Relaxed crystal structures

BaZrO2Te (P4mm), relaxed in r2SCAN:
{"group": "P4mm", "cell": {"a": 4.097, "c": 6.924}, "sites": [["Ba", "1a", 0, 0, 0.74], ["Zr", "1b", 0.5, 0.5, 0.0745], ["O", "2c", 0.5, 0, -0.0052], ["Te", "1b", 0.5, 0.5, 0.4725]]}

Ba3SrZr4O11Te (P4/nmm), relaxed in r2SCAN:
{"group": "P4/nmm", "origin": 2, "cell": {"a": 5.952, "c": 18.682}, "sites": [["Te", "2a", 0.75, 0.25, 0], ["Sr", "2c", 0.25, 0.25, 0.0706], ["Ba", "2c", 0.25, 0.25, 0.2758], ["Ba", "2c", 0.25, 0.25, 0.7287], ["Ba", "2c", 0.25, 0.25, 0.5006], ["Zr", "4f", 0.75, 0.25, 0.1652], ["Zr", "4f", 0.75, 0.25, 0.3879], ["O", "8j", 0.491, 0.491, 0.1661], ["O", "8j", 0.5002, 0.5002, 0.3878], ["O", "4f", 0.75, 0.25, 0.2747], ["O", "2b", 0.75, 0.25, 0.5]]}

BaLaZr2AsO5 (P4/nmm), relaxed in r2SCAN:
{"group": "P4/nmm", "origin": 2, "cell": {"a": 5.923, "c": 9.777}, "sites": [["As", "2a", 0.75, 0.25, 0], ["La", "2c", 0.25, 0.25, 0.1032], ["Ba", "2c", 0.25, 0.25, 0.506], ["Zr", "4f", 0.75, 0.25, 0.2861], ["O", "8j", 0.4864, 0.4864, 0.2891], ["O", "2b", 0.75, 0.25, 0.5]]}

BaLaZr2SbO5 (P4/nmm), relaxed in r2SCAN:
{"group": "P4/nmm", "origin": 2, "cell": {"a": 5.963, "c": 10.213}, "sites": [["Sb", "2a", 0.75, 0.25, 0], ["La", "2c", 0.25, 0.25, 0.1286], ["Ba", "2c", 0.25, 0.25, 0.5083], ["Zr", "4f", 0.75, 0.25, 0.2964], ["O", "8j", 0.4865, 0.4865, 0.2997], ["O", "2b", 0.75, 0.25, 0.5]]}

Ba2LaZr3AsO8 (P4/nmm), relaxed in r2SCAN:
{"group": "P4/nmm", "origin": 2, "cell": {"a": 5.93, "c": 13.989}, "sites": [["As", "2a", 0.75, 0.25, 0], ["La", "2c", 0.25, 0.25, 0.0719], ["Ba", "2c", 0.25, 0.25, 0.3518], ["Ba", "2c", 0.25, 0.25, 0.6533], ["Zr", "4f", 0.75, 0.25, 0.2001], ["Zr", "2b", 0.75, 0.25, 0.5], ["O", "8j", 0.487, 0.487, 0.2021], ["O", "4f", 0.75, 0.25, 0.3493], ["O", "4e", 0, 0, 0.5]]}

Ba2AcZr3AsO8 (P4/nmm), relaxed in r2SCAN:
{"group": "P4/nmm", "origin": 2, "cell": {"a": 5.964, "c": 14.038}, "sites": [["As", "2a", 0.75, 0.25, 0], ["Ac", "2c", 0.25, 0.25, 0.0684], ["Ba", "2c", 0.25, 0.25, 0.353], ["Ba", "2c", 0.25, 0.25, 0.653], ["Zr", "4f", 0.75, 0.25, 0.2026], ["Zr", "2b", 0.75, 0.25, 0.5], ["O", "8j", 0.4885, 0.4885, 0.2048], ["O", "4f", 0.75, 0.25, 0.3503], ["O", "4e", 0, 0, 0.5]]}

AcAs (Fm-3m), no spin, relaxed in r2SCAN:
{"group": "Fm-3m", "cell": {"a": 6.442}, "sites": [["Ac", "4a", 0, 0, 0], ["As", "4b", 0.5, 0.5, 0.5]]}

Sr3LaZr4AsO11 (P21), relaxed in r2SCAN:
{"group": "P2_1", "cell": {"a": 5.819, "b": 5.85, "c": 17.949, "beta": 89.89}, "sites": [["As", "2a", 0.7343, 1.0093, -0.0001], ["La", "2a", 0.764, 0.5125, 0.0492], ["Zr", "2a", 0.7534, -0.0014, 0.1582], ["Zr", "2a", 0.2477, 0.4938, 0.1587], ["O", "2a", 0.9442, 0.3025, 0.1494], ["O", "2a", 0.0161, 0.7701, 0.1502], ["O", "2a", 0.5358, 0.7108, 0.1667], ["O", "2a", 0.4695, 0.2232, 0.1764], ["Sr", "2a", 0.7477, 0.4754, 0.2701], ["Sr", "2a", 0.2533, 0.9713, 0.2697], ["O", "2a", 0.8181, 0.0163, 0.2713], ["O", "2a", 0.1876, 0.5186, 0.2716], ["Zr", "2a", 0.748, 0.0013, 0.3859], ["Zr", "2a", 0.252, 0.5007, 0.3861], ["O", "2a", 0.9647, 0.2855, 0.4026], ["O", "2a", 0.0341, 0.7846, 0.403], ["O", "2a", 0.5356, 0.7151, 0.3684], ["O", "2a", 0.4623, 0.2128, 0.3688], ["Sr", "2a", 0.7575, 0.5304, 0.5002], ["O", "2a", 0.6756, 0.9823, 0.5]]}

Ba2AcZr3AsO8 (P4mm), relaxed in r2SCAN:
{"group": "P4mm", "cell": {"a": 4.193, "c": 14.287}, "sites": [["As", "1b", 0.5, 0.5, 0], ["Ac", "1a", 0, 0, 0.061], ["O", "2c", 0.5, 0, 0.1943], ["Zr", "1b", 0.5, 0.5, 0.2105], ["O", "1b", 0.5, 0.5, 0.3483], ["Ba", "1a", 0, 0, 0.3686], ["Zr", "1b", 0.5, 0.5, 0.5117], ["O", "2c", 0.5, 0, 0.4945], ["O", "1b", 0.5, 0.5, 0.6497], ["Ba", "1a", 0, 0, 0.6691], ["Zr", "1b", 0.5, 0.5, 0.8071], ["O", "2c", 0.5, 0, 0.7888]]}

Ba2AcZr3AsO8 (Pmma), relaxed in r2SCAN:
{"group": "Pmma", "cell": {"a": 8.451, "b": 4.204, "c": 14.031}, "sites": [["As", "2a", 0, 0, 0], ["Ac", "2f", 0.25, 0.5, 0.069], ["Ba", "2f", 0.25, 0.5, 0.3508], ["Ba", "2f", 0.25, 0.5, 0.6474], ["Zr", "4i", -0.0098, 0, 0.2017], ["Zr", "2c", 0, 0, 0.5], ["O", "2e", 0.25, 0, 0.1906], ["O", "2e", 0.25, 0, 0.7786], ["O", "4j", 0.0197, 0.5, 0.2045], ["O", "4i", 0.0118, 0, 0.35], ["O", "2e", 0.25, 0, 0.5062], ["O", "2d", 0, 0.5, 0.5]]}

Ba2LaZr3AsO8 (Pmma), relaxed in r2SCAN:
{"group": "Pmma", "cell": {"a": 8.397, "b": 4.174, "c": 14.002}, "sites": [["As", "2a", 0, 0, 0], ["La", "2f", 0.25, 0.5, 0.0719], ["Ba", "2f", 0.25, 0.5, 0.3503], ["Ba", "2f", 0.25, 0.5, 0.6479], ["Zr", "4i", -0.009, 0, 0.1992], ["Zr", "2c", 0, 0, 0.5], ["O", "2e", 0.25, 0, 0.1862], ["O", "2e", 0.25, 0, 0.7795], ["O", "4j", 0.0249, 0.5, 0.2019], ["O", "4i", 0.0127, 0, 0.3491], ["O", "2e", 0.25, 0, 0.5068], ["O", "2d", 0, 0.5, 0.5]]}
